Relaxed point defects in CaSbK (P4/nmm)

Each is one defect in a periodic cell, named by the atoms that it adds and removes. Nearby atoms may have rearranged, and its site needn't be the most stable one. Unless it was free, the lattice is the bulk crystal's, which may come from another functional.

K in place of one Sb atom (Ca16K17Sb15, charge +3, atomic moments summing to 0.2 μB), relaxed in r2SCAN+rVV10:
48
Lattice="0 10.5839 -8.2173 10.5839 0 -8.2173 -10.5839 0 -8.2173" pbc="T T T"
K -2.143 8.441 -21.278
K 1.36 6.702 -19.492
Sb -1.326 4.054 -18.248
Sb -6.527 9.255 -18.247
Sb -1.182 9.398 -18.205
Sb 4.005 9.368 -18.122
Ca 1.292 4.043 -16.608
Ca 3.944 6.62 -16.571
Ca -1.287 6.7 -16.55
Ca -3.88 9.295 -16.551
Ca 6.649 9.241 -16.458
Ca -3.877 4.005 -16.381
Ca -6.576 6.703 -16.382
Ca 1.386 9.286 -16.419
Sb 6.511 6.507 -14.853
Sb 1.332 6.55 -14.803
Sb -3.887 6.695 -14.782
K 4.148 4.146 -13.452
K 3.889 9.133 -13.476
K -1.281 9.3 -13.499
K -6.492 4.087 -13.424
K -1.495 4.329 -13.38
K -6.253 9.086 -13.38
K 0.094 0.094 -13.32
K 6.427 1.337 -11.312
K -3.878 1.356 -11.273
K 1.342 6.422 -11.311
K 6.363 6.357 -11.167
K -3.897 6.683 -11.234
K 1.607 1.603 -10.65
Sb -1.36 9.22 -10.064
Sb -6.657 3.925 -9.98
Sb -1.213 4.003 -9.905
Sb 4.013 4.009 -9.783
Ca 9.184 1.33 -8.634
Ca 1.333 9.18 -8.634
Ca -6.537 1.29 -8.391
Ca -3.961 3.94 -8.354
Ca -1.294 1.383 -8.203
Ca -1.339 6.647 -8.24
Ca 4.136 1.355 -8.038
Ca 1.358 4.133 -8.037
Sb -4.029 1.33 -6.588
Sb 1.38 1.377 -6.592
Sb 6.952 1.288 -6.498
Sb 1.293 6.948 -6.499
K -1.448 3.887 -5.259
K 1.452 1.45 -3.217

K in place of one Sb atom (Ca16K17Sb15, charge +1, atomic moments summing to 0.3 μB), relaxed in r2SCAN+rVV10:
48
Lattice="0 10.5839 -8.2173 10.5839 0 -8.2173 -10.5839 0 -8.2173" pbc="T T T"
K -1.822 8.762 -21.52
K 1.337 6.643 -19.464
Sb -1.328 4.058 -18.256
Sb -6.521 9.254 -18.259
Sb -1.226 9.357 -18.192
Sb 3.97 9.32 -18.092
Ca 1.294 3.848 -16.471
Ca 3.93 6.576 -16.503
Ca -1.283 6.654 -16.541
Ca 6.636 9.242 -16.476
Ca -3.928 9.298 -16.541
Ca -3.868 3.981 -16.429
Ca -6.601 6.714 -16.429
Ca 1.347 9.256 -16.396
Sb 1.305 6.555 -14.795
Sb 6.556 6.554 -14.792
Sb -3.918 6.664 -14.784
K 0.578 0.57 -13.524
K 3.937 9.136 -13.473
K -1.316 9.264 -13.507
K -6.501 4.078 -13.446
K 4.061 4.056 -13.383
K -1.47 4.272 -13.379
K -6.31 9.112 -13.379
K 6.441 1.329 -11.305
K 1.335 6.429 -11.307
K -3.937 1.332 -11.246
K 6.488 6.484 -11.212
K -3.962 6.616 -11.218
K 1.545 1.544 -10.61
Sb -1.443 9.139 -10.109
Sb -6.635 3.946 -9.977
Sb -1.256 3.968 -9.874
Sb 3.997 3.996 -9.764
Ca 9.281 1.292 -8.663
Ca 1.296 9.276 -8.667
Ca -6.733 1.291 -8.256
Ca -4.003 3.928 -8.287
Ca -1.339 6.635 -8.259
Ca -1.325 1.346 -8.178
Ca 4.114 1.338 -8.053
Ca 1.342 4.112 -8.05
Sb -4.027 1.304 -6.578
Sb 1.367 1.363 -6.581
Sb 6.912 1.294 -6.539
Sb 1.296 6.91 -6.538
K -1.446 3.937 -5.254
K 1.465 1.462 -3.192

Ca in place of one Sb atom (Ca17K16Sb15, charge +3), relaxed in r2SCAN+rVV10:
48
Lattice="0 10.5839 -8.2173 10.5839 0 -8.2173 -10.5839 0 -8.2173" pbc="T T T"
K -1.603 8.974 -21.578
K 1.323 6.881 -19.512
Sb -1.375 4.005 -18.254
Sb -6.579 9.212 -18.246
Sb -1.282 9.292 -18.074
Sb 3.931 9.285 -18.077
Ca 1.32 4.102 -16.83
Ca -1.347 6.598 -16.466
Ca 3.991 6.603 -16.458
Ca -3.978 9.238 -16.467
Ca 6.62 9.247 -16.465
Ca 1.325 9.17 -16.291
Sb 1.323 6.378 -14.75
Sb -3.979 6.608 -14.761
Sb 6.628 6.617 -14.76
Ca 1.375 1.447 -14.006
K -6.57 4.016 -13.452
K 4.03 9.216 -13.451
K -1.647 4.278 -13.353
K 4.298 4.288 -13.351
K -6.319 8.952 -13.354
K -1.384 9.205 -13.445
K -3.709 1.319 -11.287
K 6.369 1.321 -11.281
K 1.326 6.371 -11.276
K -3.974 6.615 -11.194
K 6.629 6.622 -11.197
K 1.312 1.294 -10.478
Sb -6.567 4.008 -10.032
Sb -1.351 9.228 -10.015
Sb -1.288 3.923 -9.865
Sb 3.92 3.913 -9.872
Ca -6.478 1.32 -8.591
Ca 9.134 1.329 -8.561
Ca 1.329 9.131 -8.545
Ca 6.614 3.978 -8.257
Ca -1.326 6.615 -8.251
Ca 3.976 6.609 -8.258
Ca -3.971 3.98 -8.244
Ca -1.405 1.316 -8.079
Ca 4.041 1.309 -8.085
Ca 1.318 4.035 -8.087
Sb 1.32 1.312 -6.566
Sb -4.185 1.319 -6.532
Sb 6.814 1.322 -6.534
Sb 1.325 6.8 -6.532
K -1.361 4.021 -5.234
K 1.316 1.299 -3.199

Ca in place of one Sb atom (Ca17K16Sb15, charge -1, atomic moments summing to 1.1 μB), relaxed in r2SCAN+rVV10:
48
Lattice="0 10.5839 -8.2173 10.5839 0 -8.2173 -10.5839 0 -8.2173" pbc="T T T"
K -1.508 9.074 -21.605
K 1.323 6.682 -19.484
Sb -1.357 4.003 -18.255
Sb -6.576 9.222 -18.257
Sb -1.313 9.269 -18.092
Sb 3.959 9.269 -18.095
Ca 1.327 3.933 -16.519
Ca -1.312 6.58 -16.469
Ca 3.961 6.58 -16.471
Ca -4.001 9.269 -16.469
Ca 6.649 9.269 -16.471
Ca 1.325 9.222 -16.38
Sb -3.969 6.612 -14.778
Sb 1.324 6.588 -14.765
Sb 6.617 6.614 -14.775
Ca 1.331 1.324 -14.186
K -6.579 4.001 -13.502
K -1.355 9.226 -13.499
K 4 9.227 -13.495
K -1.512 4.152 -13.388
K 4.162 4.158 -13.388
K -6.429 9.069 -13.388
K -3.897 1.319 -11.267
K 6.546 1.318 -11.267
K 1.323 6.539 -11.267
K -3.967 6.612 -11.22
K 6.623 6.618 -11.218
K 1.319 1.317 -10.65
Sb -6.578 4.004 -10.049
Sb -1.357 9.225 -10.046
Sb -1.311 3.957 -9.878
Sb 3.958 3.956 -9.877
Ca -6.647 1.324 -8.304
Ca 9.3 1.32 -8.299
Ca -4.002 3.958 -8.254
Ca 6.647 3.957 -8.256
Ca -1.312 6.648 -8.253
Ca 3.96 6.644 -8.256
Ca 1.323 9.296 -8.301
Ca -1.36 1.323 -8.162
Ca 4.005 1.32 -8.163
Ca 1.322 4.002 -8.162
Sb 1.323 1.32 -6.56
Sb 6.641 1.323 -6.55
Sb 1.325 6.639 -6.55
Sb -3.994 1.321 -6.548
K -1.352 3.997 -5.276
K 1.326 1.321 -3.088

Ca in place of one Sb atom (Ca17K16Sb15, charge +2, atomic moments summing to 0.3 μB), relaxed in r2SCAN+rVV10:
48
Lattice="0 10.5839 -8.2173 10.5839 0 -8.2173 -10.5839 0 -8.2173" pbc="T T T"
K -2.124 8.474 -21.13
K 1.311 6.699 -19.462
Sb -1.324 4.177 -18.31
Sb -6.401 9.257 -18.313
Sb -1.162 9.418 -18.102
Sb 4.039 9.362 -18.003
Ca 1.239 3.877 -16.49
Ca 3.938 6.588 -16.52
Ca -1.277 6.71 -16.499
Ca -3.871 9.305 -16.499
Ca -3.809 4.009 -16.376
Ca -6.573 6.778 -16.373
Ca 6.684 9.222 -16.392
Ca 1.405 9.298 -16.364
Sb 1.327 6.523 -14.788
Sb 6.507 6.504 -14.765
Sb -3.355 1.269 -14.747
Sb -3.899 6.683 -14.734
Sb -9.314 7.249 -14.747
Ca 0.222 0.177 -14.181
K 3.852 9.012 -13.478
K -1.272 9.304 -13.515
K 4.026 4.018 -13.424
K -6.378 4.189 -13.371
K -1.417 4.195 -13.31
K -6.375 9.167 -13.306
K 6.292 1.28 -11.318
K 1.287 6.279 -11.319
K -3.882 1.308 -11.242
K 6.32 6.319 -11.163
K -3.907 6.677 -11.191
K 1.528 1.53 -10.762
Sb -1.475 9.115 -10.143
Sb -6.666 3.914 -9.922
Sb -1.217 4.04 -9.784
Sb 4.008 4.015 -9.671
Ca 9.245 1.341 -8.96
Ca 1.342 9.241 -8.982
Ca -6.701 1.235 -8.274
Ca -3.993 3.936 -8.304
Ca -1.36 6.688 -8.176
Ca -1.283 1.403 -8.146
Ca 4.174 1.359 -7.972
Ca 1.358 4.177 -7.965
Sb -4.054 1.326 -6.572
Sb 1.41 1.41 -6.551
K -1.578 3.852 -5.259
K 1.611 1.619 -3.223

Ca in place of one Sb atom (Ca17K16Sb15, charge -2, atomic moments summing to 0.3 μB), relaxed in r2SCAN+rVV10:
48
Lattice="0 10.5839 -8.2173 10.5839 0 -8.2173 -10.5839 0 -8.2173" pbc="T T T"
K -1.494 9.095 -21.576
K 1.312 6.687 -19.482
Sb -1.395 4.041 -18.32
Sb -6.534 9.18 -18.324
Sb -1.321 9.256 -18.051
Sb 3.962 9.267 -18.076
Ca 1.311 3.877 -16.57
Ca -3.909 3.948 -16.458
Ca -1.304 6.553 -16.454
Ca 3.962 6.571 -16.469
Ca -4.026 9.276 -16.458
Ca 6.658 9.269 -16.469
Ca 1.325 9.215 -16.372
Sb -3.97 6.612 -14.765
Sb 1.339 6.579 -14.772
Sb 6.616 6.616 -14.755
Ca 1.278 1.376 -14.166
K -6.575 4.005 -13.517
K -1.358 9.22 -13.514
K 4.01 9.218 -13.521
K 4.142 4.142 -13.357
K -6.45 9.091 -13.36
K -1.49 4.134 -13.341
K -3.873 1.311 -11.266
K 6.541 1.328 -11.263
K 1.334 6.515 -11.267
K -3.968 6.614 -11.212
K 6.62 6.617 -11.199
K 1.317 1.319 -10.615
Sb -6.547 4.038 -10.08
Sb -1.391 9.194 -10.077
Sb -1.319 3.964 -9.837
Sb 3.97 3.964 -9.835
Ca -6.676 1.307 -8.363
Ca 9.355 1.337 -8.35
Ca 1.341 9.323 -8.36
Ca -1.368 1.32 -8.151
Ca 4.013 1.319 -8.154
Ca -4.017 3.954 -8.243
Ca 1.325 4.011 -8.15
Ca -1.307 6.663 -8.243
Ca 3.953 6.669 -8.246
Sb 1.322 1.32 -6.559
Sb 6.65 1.307 -6.556
Sb -3.996 1.326 -6.545
Sb 1.321 6.641 -6.546
K -1.367 4.009 -5.311
K 1.323 1.323 -3.093

One interstitial K atom (Ca38K39Sb38, charge +1), relaxed in r2SCAN+rVV10:
115
Lattice="-10.5839 10.5839 -8.2173 0 -15.8758 -8.2173 -5.2919 -5.2919 16.4345" pbc="T T T"
K -9.874 -3.967 -11.222
K -9.35 1.369 -11.225
Sb -6.61 -6.596 -9.971
Sb -11.95 -6.614 -9.903
Ca -6.608 -9.237 -8.261
Ca -9.269 -6.6 -8.258
Ca -3.955 -6.592 -8.254
Ca -9.271 -1.346 -8.255
Ca -1.307 -14.556 -8.157
Ca -3.964 -11.902 -8.214
Ca -6.613 -3.971 -8.23
Ca -9.256 3.931 -8.238
Ca -11.957 -3.984 -8.149
Sb -9.235 -9.226 -6.53
Sb -3.965 -9.232 -6.543
Sb -9.262 -3.974 -6.54
Sb -3.964 -3.966 -6.536
Sb -9.252 1.286 -6.55
Sb -9.258 6.565 -6.543
K -6.621 -11.891 -5.198
K -1.395 -11.817 -5.21
K -11.893 -6.631 -5.188
K -6.62 -6.619 -5.195
K -11.901 -1.298 -5.22
K -6.604 -1.311 -5.218
K -6.612 3.908 -5.229
K -11.92 3.956 -5.216
K -4.012 -14.555 -3.005
K -14.548 -9.263 -2.981
K -9.258 -9.261 -3.004
K -4.022 -9.242 -3.001
K -9.219 -3.952 -3.022
K -3.965 -3.965 -3.02
K -9.242 1.347 -3.026
K -3.956 1.325 -3.002
K -9.337 6.561 -3.009
Sb -11.91 -11.9 -1.675
Sb -6.66 -11.894 -1.672
Sb -1.378 -11.92 -1.68
Sb -11.903 -6.611 -1.673
Sb -6.644 -6.63 -1.677
Sb -1.34 -6.628 -1.697
Sb -11.887 -1.27 -1.723
Sb -6.592 -1.301 -1.707
Sb -1.297 -1.304 -1.673
Sb -11.894 4.007 -1.692
Sb -6.598 3.989 -1.718
Ca -11.885 -3.913 -0.065
Ca -3.985 -17.201 0.025
Ca -6.643 -14.561 -0.007
Ca -9.287 -11.915 0.048
Ca -4.012 -11.902 0.014
Ca -11.908 -9.256 0.022
Ca -1.342 -9.275 0.02
Ca -9.275 -6.598 0.036
Ca -3.99 -6.627 -0.004
Ca -6.617 -3.957 -0.027
Ca -1.321 -3.971 -0.015
Ca -14.515 -1.281 -0.001
Ca -9.245 -1.286 -0.021
Ca -3.95 -1.301 -0.001
Ca -11.874 1.357 -0.003
Ca -6.597 1.352 -0.01
Ca -9.237 3.994 0.003
Ca -11.905 6.636 0.037
Ca -6.636 -9.26 0.055
Ca -14.525 -6.601 0.05
Sb -9.284 -14.605 1.689
Sb -4.019 -14.554 1.719
Sb -3.983 -9.258 1.716
Sb -3.97 -3.964 1.684
Sb -14.524 -3.916 1.689
Sb -9.249 -3.917 1.682
Sb -14.497 1.341 1.727
Sb -9.234 1.35 1.697
Sb -3.967 1.337 1.713
Sb -14.534 -9.264 1.761
Sb -9.28 -9.254 1.76
K -6.624 -17.229 3.028
K -11.916 -12.527 3.011
K -6.563 -11.987 3.007
K -6.547 -6.525 2.997
K -11.894 -6.008 3.004
K -1.386 -1.411 3.005
K -11.877 -1.263 2.996
K -6.598 -1.287 2.994
K -11.876 3.974 3.029
K -11.907 -9.269 4.113
K -9.175 -14.608 5.217
K -3.961 -14.571 5.225
K -8.655 -9.254 5.212
K -3.929 -9.238 5.213
K -3.97 -3.963 5.22
K -9.158 -3.919 5.204
K -14.582 1.337 5.222
K -9.24 1.324 5.209
Sb -6.568 -11.885 6.531
Sb -11.907 -6.646 6.457
Sb -6.569 -6.616 6.532
Sb -11.911 -1.362 6.477
Sb -6.621 -1.342 6.526
Sb -6.583 -17.202 6.563
Ca -11.912 1.274 8.136
Ca -6.585 -14.527 8.221
Ca -9.251 -6.633 8.179
Ca -3.943 -6.607 8.245
Ca -11.916 -4.001 8.152
Ca -6.615 -3.986 8.246
Ca -9.284 -1.36 8.208
Ca -6.555 -9.249 8.288
Ca -14.543 3.961 8.253
Sb -9.288 -4.008 9.9
Sb -3.97 -3.965 9.944
K -6.623 -11.897 11.216
K -6.615 -6.58 11.247

K in place of one Ca atom (Ca37K39Sb38, charge -1), relaxed in r2SCAN+rVV10:
114
Lattice="-10.5839 10.5839 -8.2173 0 -15.8758 -8.2173 -5.2919 -5.2919 16.4345" pbc="T T T"
K -9.31 -3.965 -11.193
K -9.246 1.311 -11.238
Sb -11.914 -6.62 -9.906
Sb -6.612 -6.622 -9.903
Ca -1.35 -14.551 -8.213
Ca -3.971 -11.911 -8.218
Ca -6.606 -9.268 -8.217
Ca -9.267 -6.611 -8.217
Ca -3.96 -6.617 -8.21
Ca -11.906 -3.971 -8.218
Ca -6.614 -3.968 -8.227
Ca -9.258 -1.323 -8.216
Ca -11.896 1.326 -8.224
Ca -9.254 3.969 -8.218
Sb -9.252 -9.263 -6.53
Sb -3.966 -9.262 -6.516
Sb -9.256 -3.964 -6.53
Sb -3.972 -3.969 -6.515
Sb -9.258 1.32 -6.514
Sb -9.262 6.61 -6.518
K -6.627 -11.911 -5.201
K -1.303 -11.936 -5.22
K -11.91 -6.567 -5.237
K -6.63 -6.625 -5.196
K -11.915 -1.322 -5.211
K -6.616 -1.324 -5.205
K -11.902 3.974 -5.212
K -6.614 3.982 -5.22
K -3.977 -14.547 -3.012
K -14.448 -9.266 -3.009
K -9.353 -9.263 -3.007
K -3.976 -9.259 -3
K -9.289 -3.99 -3.007
K -3.966 -3.972 -2.999
K -9.266 1.318 -3.006
K -3.952 1.324 -2.997
K -9.249 6.629 -3.019
Sb -11.906 -6.44 -1.802
Sb -6.614 -11.905 -1.702
Sb -1.323 -11.907 -1.691
Sb -6.608 -6.613 -1.696
Sb -1.316 -6.609 -1.698
Sb -11.907 -1.282 -1.699
Sb -6.616 -1.328 -1.703
Sb -1.327 -1.324 -1.697
Sb -11.907 3.983 -1.701
Sb -6.619 3.969 -1.707
Ca -3.973 -17.195 0
Ca -6.629 -14.539 -0.005
Ca -9.292 -11.871 0.001
Ca -3.974 -11.894 -0.002
K -11.903 -9.262 0.005
Ca -6.587 -9.261 0.006
Ca -14.517 -6.65 -0.002
Ca -9.294 -6.65 -0.002
Ca -3.962 -6.613 0
Ca -6.621 -3.978 0
Ca -1.312 -3.957 0.002
Ca -11.907 -3.948 -0.002
Ca -14.55 -1.33 0.002
Ca -9.261 -1.328 -0.004
Ca -3.974 -1.324 -0.001
Ca -11.905 1.339 -0.002
Ca -6.625 1.318 -0.014
Ca -9.263 3.968 -0.006
Ca -11.909 6.618 0.013
Sb -9.259 -14.555 1.699
Sb -3.973 -14.544 1.683
Sb -3.925 -9.255 1.7
Sb -14.555 -3.971 1.7
Sb -9.256 -3.967 1.695
Sb -3.967 -3.968 1.695
Sb -14.554 1.322 1.692
Sb -9.259 1.32 1.687
Sb -4.015 1.322 1.694
Sb -14.73 -9.261 1.801
Sb -9.078 -9.26 1.802
K -6.609 -17.192 3.02
K -6.631 -11.883 3.007
K -11.911 -11.808 3.006
K -11.904 -6.72 3.009
K -6.633 -6.641 3
K -11.906 -1.337 3.011
K -6.62 -1.317 2.999
K -1.307 -1.295 3.001
K -11.907 3.915 2.981
K -3.944 -14.572 5.212
K -9.255 -14.545 5.204
K -9.206 -9.263 5.237
K -3.968 -9.263 5.207
K -9.272 -3.981 5.196
K -3.973 -3.968 5.204
K -14.524 1.339 5.222
K -9.292 1.343 5.213
Sb -11.906 3.792 6.419
Sb -6.618 -17.195 6.521
Sb -6.609 -11.908 6.532
Sb -11.903 -6.613 6.529
Sb -6.608 -6.615 6.531
Sb -11.905 -1.368 6.521
Sb -6.617 -1.324 6.519
Ca -6.604 -14.563 8.219
Ca -6.617 -9.265 8.227
Ca -9.256 -6.619 8.222
Ca -3.964 -6.613 8.217
Ca -11.903 -3.977 8.228
Ca -6.616 -3.968 8.217
Ca -9.265 -1.325 8.219
Ca -11.905 1.297 8.213
Ca -14.518 4.002 8.218
Sb -9.254 -3.975 9.923
Sb -3.976 -3.969 9.909
K -6.602 -11.914 11.225
K -6.603 -6.611 11.239

One Ca vacancy (Ca37K38Sb38, charge -2), relaxed in r2SCAN+rVV10:
113
Lattice="-10.5839 10.5839 -8.2173 0 -15.8758 -8.2173 -5.2919 -5.2919 16.4345" pbc="T T T"
K -9.329 -3.962 -11.163
Sb -11.912 -6.611 -9.899
Sb -6.612 -6.619 -9.926
Ca -1.316 -14.56 -8.186
Ca -3.964 -11.908 -8.219
Ca -6.61 -9.261 -8.215
Ca -9.257 -6.619 -8.218
Ca -3.969 -6.627 -8.201
Ca -11.921 -3.957 -8.216
Ca -6.611 -3.979 -8.224
Ca -9.259 -1.321 -8.22
Ca -11.89 1.33 -8.234
Ca -9.251 3.977 -8.227
Sb -9.256 -9.259 -6.504
Sb -3.967 -9.266 -6.514
Sb -9.262 -3.965 -6.537
Sb -3.97 -3.971 -6.514
Sb -9.254 1.322 -6.517
Sb -9.247 6.636 -6.547
K -11.92 -6.547 -5.274
K -6.66 -11.88 -5.184
K -1.271 -11.95 -5.218
K -6.674 -6.666 -5.169
K -11.925 -1.329 -5.217
K -6.612 -1.323 -5.194
K -11.901 3.99 -5.221
K -6.613 4.025 -5.223
K -3.988 -14.534 -3.008
K -4.013 -9.258 -2.997
K -9.301 -4.035 -2.996
K -3.963 -3.973 -2.995
K -9.261 1.313 -3.01
K -3.915 1.329 -2.993
K -9.205 6.679 -3.049
K -14.172 -9.264 -2.903
K -9.636 -9.259 -2.904
Sb -11.906 -6.473 -1.831
Sb -6.647 -11.885 -1.675
Sb -1.325 -11.903 -1.691
Sb -6.639 -6.626 -1.674
Sb -1.321 -6.601 -1.697
Sb -11.906 -1.289 -1.709
Sb -6.614 -1.336 -1.696
Sb -1.298 -1.311 -1.676
Sb -11.909 3.984 -1.695
Sb -6.614 3.979 -1.712
Ca -3.981 -17.188 0.001
Ca -6.65 -14.521 -0.003
Ca -3.983 -11.894 -0.003
Ca -9.403 -11.768 0.001
Ca -6.62 -9.252 0.035
Ca -14.415 -6.758 0
Ca -9.395 -6.753 0.001
Ca -3.973 -6.612 -0.002
Ca -11.904 -3.979 -0.029
Ca -6.639 -4.001 0.004
Ca -1.295 -3.936 0.002
Ca -14.54 -1.334 0.003
Ca -9.268 -1.341 -0.006
Ca -3.962 -1.325 -0.001
Ca -11.911 1.324 -0.009
Ca -6.626 1.323 -0.021
Ca -9.254 3.985 -0.013
Ca -11.904 6.624 0.013
Sb -9.276 -14.529 1.676
Sb -3.984 -14.543 1.684
Sb -3.919 -9.255 1.697
Sb -14.538 -3.999 1.673
Sb -9.272 -3.996 1.676
Sb -3.966 -3.968 1.69
Sb -14.547 1.323 1.693
Sb -9.262 1.325 1.674
Sb -4.018 1.324 1.692
Sb -14.697 -9.265 1.834
Sb -9.117 -9.261 1.835
K -11.906 -11.527 2.907
K -11.905 -6.997 2.903
K -6.575 -17.208 3.042
K -6.675 -11.878 3.003
K -6.675 -6.65 2.995
K -11.897 -1.361 3
K -6.626 -1.323 2.999
K -1.268 -1.281 2.993
K -11.899 3.893 2.951
K -3.933 -14.61 5.219
K -9.282 -14.506 5.182
K -3.981 -9.274 5.208
K -14.497 -4.009 5.174
K -9.315 -4.014 5.181
K -3.976 -3.963 5.195
K -14.51 1.378 5.223
K -9.306 1.379 5.217
K -9.18 -9.262 5.279
Sb -11.911 3.826 6.387
Sb -6.592 -17.215 6.545
Sb -6.613 -11.908 6.546
Sb -11.896 -6.623 6.518
Sb -6.61 -6.614 6.533
Sb -11.898 -1.371 6.52
Sb -6.616 -1.321 6.519
Ca -6.591 -14.588 8.219
Ca -6.605 -9.26 8.238
Ca -9.25 -6.615 8.233
Ca -3.972 -6.611 8.221
Ca -11.897 -3.981 8.23
Ca -6.618 -3.965 8.217
Ca -9.259 -1.319 8.221
Ca -11.904 1.329 8.185
Ca -14.42 4.105 8.216
Sb -9.252 -3.972 9.929
Sb -3.97 -3.965 9.924
K -6.589 -11.935 11.229
K -6.545 -6.566 11.266
